Relaxed crystal structures

MgGeO3 (Pbca), relaxed in LDA:
{"group": "Pbca", "cell": {"a": 5.295, "b": 18.667, "c": 8.835}, "sites": [["Mg", "8c", 0.1534, 0.1231, 0.1581], ["Mg", "8c", 0.1611, 0.1221, 0.5121], ["Ge", "8c", 0.0369, 0.7295, 0.6539], ["Ge", "8c", 0.1931, 0.028, 0.8403], ["O", "8c", 0.0158, 0.6783, 0.1597], ["O", "8c", 0.0315, 0.6875, 0.4825], ["O", "8c", 0.1307, 0.5564, 0.6762], ["O", "8c", 0.1641, 0.1924, 0.7077], ["O", "8c", 0.1668, 0.5697, 0.9895], ["O", "8c", 0.1813, 0.5649, 0.3376]]}

CaSiO3 (Pbca), relaxed in r2SCAN:
{"group": "Pbca", "cell": {"a": 5.378, "b": 19.645, "c": 9.554}, "sites": [["Ca", "8c", 0.1344, 0.1255, 0.1522], ["Ca", "8c", 0.1379, 0.1218, 0.5512], ["Si", "8c", 0.0022, 0.7321, 0.6599], ["Si", "8c", 0.2275, 0.02, 0.8387], ["O", "8c", 0.002, 0.6864, 0.1496], ["O", "8c", 0.0228, 0.691, 0.5172], ["O", "8c", 0.0429, 0.5478, 0.7304], ["O", "8c", 0.243, 0.205, 0.748], ["O", "8c", 0.2173, 0.5588, 0.981], ["O", "8c", 0.2246, 0.5615, 0.3466]]}

MgSnO3 (Pbca), relaxed in r2SCAN:
{"group": "Pbca", "cell": {"a": 5.564, "b": 20.11, "c": 9.212}, "sites": [["Mg", "8c", 0.1845, 0.1215, 0.1634], ["Mg", "8c", 0.1881, 0.1214, 0.5034], ["Sn", "8c", 0.0189, 0.7306, 0.649], ["Sn", "8c", 0.2059, 0.0279, 0.8493], ["O", "8c", -0.0123, 0.674, 0.1604], ["O", "8c", 0.0021, 0.6805, 0.4732], ["O", "8c", 0.1358, 0.5583, 0.6651], ["O", "8c", 0.157, 0.1918, 0.6856], ["O", "8c", 0.128, 0.5707, 1.0042], ["O", "8c", 0.1533, 0.5677, 0.3364]]}

SnO2 (Fd-3m), relaxed in r2SCAN:
{"group": "Fd-3m", "origin": 2, "cell": {"a": 8.827}, "sites": [["Sn", "8a", 0.125, 0.125, 0.125], ["O", "16c", 0, 0, 0]]}

CaGeO3 (Pbca), relaxed in r2SCAN:
{"group": "Pbca", "cell": {"a": 5.63, "b": 20.251, "c": 9.593}, "sites": [["Ca", "8c", 0.1418, 0.1246, 0.1548], ["Ca", "8c", 0.1475, 0.122, 0.5478], ["Ge", "8c", 0.0045, 0.7329, 0.6555], ["Ge", "8c", 0.2156, 0.0214, 0.8413], ["O", "8c", 0.0054, 0.682, 0.1497], ["O", "8c", 0.0319, 0.6915, 0.5007], ["O", "8c", 0.0744, 0.5524, 0.7108], ["O", "8c", 0.2333, 0.2, 0.7426], ["O", "8c", 0.1932, 0.5614, 0.9883], ["O", "8c", 0.2077, 0.5637, 0.3474]]}
